Relaxed structures from a DFT study of gaseous FeCpEt(CO); name: carbonyl(cyclopentadienyl)(ethyl)iron

They can include metastable forms and fragments. An ion may have rearranged or come apart. Learned potentials proposed many of the starting structures.

The neutral form of FeCpEt(CO) (8 C, 1 Fe, 10 H and 1 O atoms, singlet), relaxed in ωB97X-D3(BJ):
20
pbc="F F F"
Fe 0.022 0.014 -0.356
C 0.131 -1.454 1.113
C 0.777 -0.267 1.564
C 1.852 0.017 0.661
C 1.864 -0.98 -0.343
C 0.783 -1.89 -0.07
H -0.742 -1.921 1.567
H 0.5 0.322 2.438
H 2.529 0.869 0.721
H 2.555 -1.039 -1.183
H 0.518 -2.765 -0.662
C -1.062 1.844 -0.086
C -1.814 0.566 0.038
H -0.903 2.4 0.848
H -1.399 2.522 -0.883
H 0.065 1.67 -0.474
H -2.613 0.41 -0.696
H -2.148 0.316 1.052
C -0.345 -0.209 -2.072
O -0.568 -0.426 -3.176

The cation of FeCpEt(CO) (8 C, 1 Fe, 10 H and 1 O atoms, charge +1, doublet), relaxed in ωB97X-D3(BJ):
20
pbc="F F F"
Fe 0.172 0.115 -0.378
C -0.042 -1.391 1.135
C 0.755 -0.319 1.613
C 1.909 -0.201 0.77
C 1.805 -1.171 -0.253
C 0.573 -1.892 -0.045
H -0.982 -1.739 1.561
H 0.535 0.304 2.481
H 2.709 0.531 0.889
H 2.517 -1.347 -1.06
H 0.2 -2.71 -0.663
C -1 1.95 -0.078
C -1.712 0.641 -0.165
H -1.079 2.455 0.894
H -1.212 2.639 -0.906
H 0.166 1.846 -0.146
H -2.397 0.518 -1.01
H -2.156 0.281 0.768
C -0.242 -0.147 -2.169
O -0.52 -0.362 -3.24

The anion of FeCpEt(CO) (8 C, 1 Fe, 10 H and 1 O atoms, charge -1, doublet), relaxed in ωB97X-D3(BJ):
20
pbc="F F F"
Fe -0.222 -0.261 0.219
C 0.683 1.332 1.326
C -0.64 1.748 0.979
C -1.555 0.855 1.588
C -0.798 -0.124 2.307
C 0.586 0.186 2.172
H 1.607 1.808 0.994
H -0.899 2.583 0.327
H -2.641 0.88 1.492
H -1.214 -0.962 2.868
H 1.414 -0.362 2.622
C 0.711 -0.876 -2.691
C 0.922 -0.04 -1.424
H 0.804 -1.955 -2.48
H -0.305 -0.73 -3.102
H 1.428 -0.642 -3.509
H 1.956 -0.206 -1.048
H 0.879 1.039 -1.687
C -1.055 -1.66 -0.314
O -1.66 -2.615 -0.64

The neutral form of FeEt(CO) (3 C, 1 Fe, 5 H and 1 O atoms, quartet), relaxed in ωB97X-D3(BJ):
10
pbc="F F F"
Fe 0.538 -0.705 1.12
C -0.697 0.98 -1.07
C 0.109 -0.309 -0.819
H -0.906 1.151 -2.133
H -1.664 0.959 -0.557
H -0.166 1.866 -0.705
H 1.043 -0.261 -1.399
H -0.439 -1.159 -1.253
C 0.96 -1.127 2.869
O 1.223 -1.395 3.947

The cation of FeEt(CO) (3 C, 1 Fe, 5 H and 1 O atoms, charge +1, triplet), relaxed in ωB97X-D3(BJ):
10
pbc="F F F"
Fe 0.372 0.519 0.991
C -0.713 0.783 -0.931
C -0.135 -0.537 -0.545
H -0.254 1.24 -1.807
H -1.8 0.8 -0.996
H -0.521 1.598 -0.122
H 0.729 -0.891 -1.104
H -0.829 -1.334 -0.284
C 1.306 -0.702 2.096
O 1.847 -1.476 2.702

The anion of FeEt(CO) (3 C, 1 Fe, 5 H and 1 O atoms, charge -1, triplet), relaxed in ωB97X-D3(BJ):
10
pbc="F F F"
Fe 0.574 -0.742 1.155
C -0.714 0.979 -1.073
C 0.11 -0.293 -0.8
H -0.926 1.156 -2.141
H -1.683 0.945 -0.56
H -0.203 1.874 -0.699
H 1.051 -0.231 -1.373
H -0.423 -1.156 -1.235
C 0.972 -1.133 2.802
O 1.243 -1.398 3.924

The neutral form of FeCpEt (7 C, 1 Fe and 10 H atoms, quintet), relaxed in ωB97X-D3(BJ):
18
pbc="F F F"
Fe 0.335 0.039 -0.077
C -0.457 1.957 -0.955
C -1.468 1.47 -0.077
C -0.941 1.466 1.243
C 0.395 1.946 1.188
C 0.7 2.252 -0.171
H -0.558 2.104 -2.031
H -2.472 1.157 -0.367
H -1.468 1.14 2.141
H 1.068 2.066 2.038
H 1.638 2.666 -0.541
C -0.058 -2.916 -0.261
C 1.018 -1.826 -0.387
H 0.338 -3.932 -0.441
H -0.514 -2.926 0.744
H -0.88 -2.764 -0.981
H 1.481 -1.87 -1.391
H 1.842 -2.028 0.324

The anion of FeCpEt (7 C, 1 Fe and 10 H atoms, charge -1, quartet), relaxed in ωB97X-D3(BJ):
18
pbc="F F F"
Fe 0.437 0.043 -0.119
C -0.457 2.05 -0.944
C -1.493 1.581 -0.091
C -0.987 1.53 1.233
C 0.366 1.966 1.209
C 0.698 2.295 -0.141
H -0.539 2.211 -2.021
H -2.493 1.275 -0.406
H -1.532 1.18 2.113
H 1.026 2.056 2.074
H 1.645 2.713 -0.487
C -0.029 -3.007 -0.228
C 1.023 -1.904 -0.437
H 0.347 -4.038 -0.421
H -0.421 -3.003 0.805
H -0.905 -2.862 -0.885
H 1.419 -1.976 -1.472
H 1.896 -2.111 0.217
